Relaxed structures: P63/mmc AgAlO2(10-10) on F-43m BeTe(110)

2 cells of AgAlO2(10-10) on 3 of BeTe(110), with [1-210] along [001]; the film is strained by −1.6% and −2.0% in the plane and +1.0% along its normal. The learned potential PET-MAD placed the film on the substrate, for up to three pairs of terminations. DFT then relaxed up to 6 Å on each side of the interface, with the rest of the substrate held and the rest of the film rigid, and the same atoms of each slab alone.

The interface (32 Ag, 32 Al, 30 Be, 64 O and 30 Te atoms), relaxed in r2SCAN+rVV10:
188
Lattice="0 5.6448 0 -11.9745 0 0 0 0 53.76" pbc="T T F"
Te -11.969 1.301 7.154
Te -7.978 1.301 7.154
Te -3.986 1.301 7.154
Be -9.974 2.413 7.795
Be -5.982 2.413 7.795
Be -1.991 2.413 7.795
Be -11.972 0.013 9.236
Be -7.981 0.013 9.236
Be -3.989 0.013 9.236
Te -9.976 4.237 9.318
Te -5.985 4.237 9.318
Te -1.993 4.237 9.318
Te -11.973 1.399 11.283
Te -7.981 1.399 11.283
Te -3.99 1.399 11.283
Be -9.977 2.812 11.309
Be -5.985 2.812 11.309
Be -1.994 2.812 11.309
Be -7.983 0 13.279
Be -3.992 0 13.279
Be 0 0 13.279
Te -9.979 4.234 13.279
Te -5.987 4.234 13.279
Te -1.996 4.234 13.279
Te -7.983 1.411 15.275
Te -3.992 1.411 15.275
Te 0 1.411 15.275
Be -9.979 2.822 15.275
Be -5.987 2.822 15.275
Be -1.996 2.822 15.275
Be -7.983 0 17.271
Be -3.992 0 17.271
Be 0 0 17.271
Te -9.979 4.234 17.271
Te -5.987 4.234 17.271
Te -1.996 4.234 17.271
Te -7.983 1.411 19.266
Te -3.992 1.411 19.266
Te 0 1.411 19.266
Be -9.979 2.822 19.266
Be -5.987 2.822 19.266
Be -1.996 2.822 19.266
Te -9.995 4.242 21.244
Te -5.979 4.242 21.244
Te -2 4.221 21.225
Be -7.987 5.612 21.199
Be -3.992 0.017 21.31
Be -0.007 0.017 21.311
Te -7.99 1.448 23.13
Be -2.003 2.725 23.163
Be -10 2.807 23.199
Be -5.98 2.806 23.197
Te -11.933 1.401 23.37
Te -4.048 1.401 23.37
Be -7.993 5.352 24.671
Te -2.007 4.407 24.855
Te -9.847 4.11 25.259
Te -6.138 4.11 25.256
Be -11.832 5.509 25.457
Be -4.158 5.511 25.458
O -11.737 0.1 27.039
O -4.258 0.103 27.041
Ag -2.011 2.829 27.118
Ag -2.011 0.092 27.333
O -11.894 2.838 27.301
O -4.102 2.841 27.305
Al -11.058 4.247 28.04
Al -4.942 4.25 28.04
Al -11.11 1.469 28.109
Al -4.889 1.473 28.11
Ag -8.001 0.032 28.695
Ag -8.001 2.856 28.713
O -10.071 0.038 28.813
O -5.93 0.042 28.81
O -10.041 2.85 28.857
O -5.96 2.854 28.854
Ag -2.015 1.475 29.723
O -11.927 4.284 29.715
O -4.078 4.288 29.718
Ag -2.015 4.261 29.708
O -11.93 1.431 29.76
O -4.074 1.434 29.762
Al -10.978 0.029 30.559
Al -5.028 0.033 30.56
Al -10.976 2.86 30.555
Al -5.03 2.863 30.555
Ag -8.004 1.442 31.318
Ag -8.004 4.265 31.315
O -10.054 1.443 31.381
O -5.954 1.446 31.38
O -10.056 4.268 31.377
O -5.951 4.271 31.376
O -11.929 0.031 32.221
O -4.079 0.035 32.223
Ag -2.017 0.034 32.22
O -11.929 2.857 32.215
O -4.08 2.862 32.216
Ag -2.017 2.858 32.229
Al -10.998 1.445 33.056
Al -5.011 1.448 33.057
Al -10.998 4.267 33.056
Al -5.011 4.271 33.057
O -10.063 0.035 33.893
Ag -8.003 0.024 33.891
O -5.944 0.036 33.893
Ag -8.003 2.846 33.891
O -10.063 2.858 33.893
O -5.944 2.859 33.893
O -11.931 1.444 34.73
Ag -2.015 1.437 34.735
O -4.076 1.451 34.732
O -11.931 4.266 34.73
O -4.076 4.274 34.732
Ag -2.015 4.259 34.735
Al -10.998 0.033 35.566
Al -5.011 0.037 35.567
Al -10.998 2.856 35.566
Al -5.011 2.86 35.567
O -10.063 1.447 36.403
Ag -8.003 1.435 36.401
O -5.944 1.447 36.403
O -10.063 4.269 36.403
Ag -8.003 4.258 36.401
O -5.944 4.27 36.403
O -11.931 0.033 37.241
O -4.076 0.04 37.242
Ag -2.015 0.026 37.246
Ag -2.015 2.848 37.246
O -11.931 2.855 37.241
O -4.076 2.862 37.242
Al -10.998 1.445 38.077
Al -5.011 1.448 38.078
Al -10.998 4.267 38.077
Al -5.011 4.271 38.078
O -10.063 0.035 38.913
Ag -8.003 0.024 38.911
O -5.944 0.036 38.914
Ag -8.003 2.846 38.911
O -10.063 2.858 38.913
O -5.944 2.859 38.914
O -11.931 1.444 39.751
Ag -2.015 1.437 39.756
O -4.076 1.451 39.752
O -11.931 4.266 39.751
O -4.076 4.274 39.752
Ag -2.015 4.259 39.756
Al -10.998 0.033 40.587
Al -5.011 0.037 40.588
Al -10.998 2.856 40.587
Al -5.011 2.86 40.588
O -10.071 1.444 41.416
Ag -8.004 1.438 41.44
O -5.938 1.447 41.416
O -10.071 4.267 41.416
Ag -8.004 4.261 41.44
O -5.938 4.27 41.416
O -11.945 0.033 42.26
O -4.063 0.037 42.261
Ag -2.016 0.028 42.296
O -11.945 2.856 42.26
O -4.063 2.859 42.261
Ag -2.016 2.85 42.296
Al -11.019 1.444 43.086
Al -4.99 1.448 43.085
Al -11.019 4.267 43.086
Al -4.99 4.271 43.085
O -10.058 0.033 43.867
O -5.951 0.036 43.865
O -10.058 2.855 43.867
O -5.951 2.859 43.865
Ag -8.004 0.025 43.979
Ag -8.004 2.848 43.979
O -11.917 1.444 44.837
O -4.093 1.447 44.839
O -11.917 4.267 44.837
O -4.093 4.269 44.839
Ag -2.017 1.439 44.853
Ag -2.017 4.262 44.853
Al -10.807 0.033 45.56
Al -5.202 0.037 45.561
Al -10.807 2.856 45.56
Al -5.202 2.859 45.561
O -10.094 1.444 46.428
O -5.918 1.447 46.428
O -10.094 4.266 46.428
O -5.918 4.27 46.428
Ag -8.005 1.443 46.623
Ag -8.005 4.266 46.623

The strained slab of P63/mmc AgAlO2(10-10) alone (32 Ag, 32 Al and 64 O atoms), relaxed in r2SCAN+rVV10:
128
Lattice="0 5.6448 0 -11.9745 0 0 0 0 33.6" pbc="T T F"
Ag -2.025 0.026 7.009
Ag -2.025 2.849 7.009
O -11.914 0.025 7.192
O -4.11 0.029 7.192
O -11.914 2.848 7.192
O -4.11 2.851 7.192
Al -11.197 1.436 8.059
Al -4.827 1.44 8.06
Al -11.197 4.259 8.059
Al -4.827 4.262 8.059
O -10.081 0.025 8.775
Ag -8.012 0.025 8.752
O -5.943 0.028 8.776
O -10.081 2.847 8.775
Ag -8.012 2.848 8.752
O -5.943 2.851 8.776
Ag -2.024 1.435 9.64
Ag -2.025 4.258 9.64
O -11.945 1.436 9.743
O -4.078 1.44 9.744
O -11.945 4.259 9.743
O -4.078 4.263 9.744
Al -10.983 0.025 10.532
Al -5.04 0.029 10.533
Al -10.983 2.848 10.532
Al -5.04 2.851 10.533
Ag -8.012 1.434 11.322
Ag -8.011 4.257 11.322
O -10.058 1.437 11.351
O -5.965 1.44 11.353
O -10.058 4.259 11.351
O -5.965 4.263 11.352
O -11.932 0.025 12.198
O -4.09 0.029 12.199
Ag -2.024 0.024 12.183
O -11.932 2.848 12.198
Ag -2.024 2.846 12.183
O -4.09 2.852 12.199
Al -11.005 1.437 13.034
Al -5.018 1.441 13.035
Al -11.005 4.259 13.034
Al -5.018 4.263 13.035
O -10.07 0.028 13.87
Ag -8.01 0.016 13.868
O -5.952 0.029 13.871
Ag -8.01 2.839 13.868
O -10.07 2.85 13.87
O -5.952 2.851 13.871
O -11.938 1.436 14.708
O -4.083 1.444 14.709
Ag -2.023 1.429 14.713
O -11.938 4.258 14.708
O -4.083 4.266 14.709
Ag -2.023 4.252 14.713
Al -11.005 0.026 15.544
Al -5.018 0.03 15.545
Al -11.005 2.848 15.544
Al -5.018 2.852 15.545
O -10.07 1.439 16.381
Ag -8.01 1.427 16.379
O -5.952 1.44 16.381
Ag -8.01 4.25 16.379
O -10.07 4.262 16.381
O -5.952 4.262 16.381
O -11.938 0.025 17.218
O -4.083 0.032 17.22
Ag -2.023 0.018 17.223
O -11.938 2.847 17.218
Ag -2.023 2.841 17.223
O -4.083 2.855 17.22
Al -11.005 1.437 18.055
Al -5.018 1.441 18.055
Al -11.005 4.259 18.055
Al -5.018 4.263 18.055
O -10.07 0.028 18.891
Ag -8.01 0.016 18.889
O -5.952 0.029 18.891
Ag -8.01 2.839 18.889
O -10.07 2.85 18.891
O -5.952 2.851 18.891
O -11.938 1.436 19.729
O -4.083 1.444 19.73
Ag -2.023 1.429 19.734
O -11.938 4.258 19.729
O -4.083 4.266 19.73
Ag -2.023 4.252 19.734
Al -11.005 0.026 20.565
Al -5.018 0.03 20.566
Al -11.005 2.848 20.565
Al -5.018 2.852 20.566
O -10.078 1.437 21.393
Ag -8.011 1.431 21.417
O -5.945 1.44 21.393
O -10.078 4.259 21.393
Ag -8.011 4.253 21.417
O -5.945 4.262 21.393
O -11.952 0.026 22.238
O -4.07 0.029 22.239
O -11.952 2.848 22.238
O -4.07 2.852 22.239
Ag -2.023 0.02 22.274
Ag -2.023 2.843 22.274
Al -11.026 1.437 23.063
Al -4.997 1.44 23.063
Al -11.026 4.259 23.063
Al -4.997 4.263 23.063
O -10.066 0.025 23.844
O -5.958 0.029 23.843
O -10.066 2.848 23.844
O -5.958 2.851 23.843
Ag -8.011 0.018 23.956
Ag -8.011 2.84 23.956
O -11.925 1.437 24.815
O -4.1 1.439 24.816
Ag -2.024 1.431 24.831
O -11.925 4.259 24.815
O -4.1 4.262 24.816
Ag -2.024 4.254 24.831
Al -10.815 0.026 25.538
Al -5.209 0.029 25.538
Al -10.815 2.848 25.538
Al -5.209 2.852 25.538
O -10.101 1.436 26.406
O -5.925 1.44 26.406
O -10.101 4.259 26.406
O -5.925 4.262 26.406
Ag -8.012 1.436 26.601
Ag -8.012 4.258 26.601
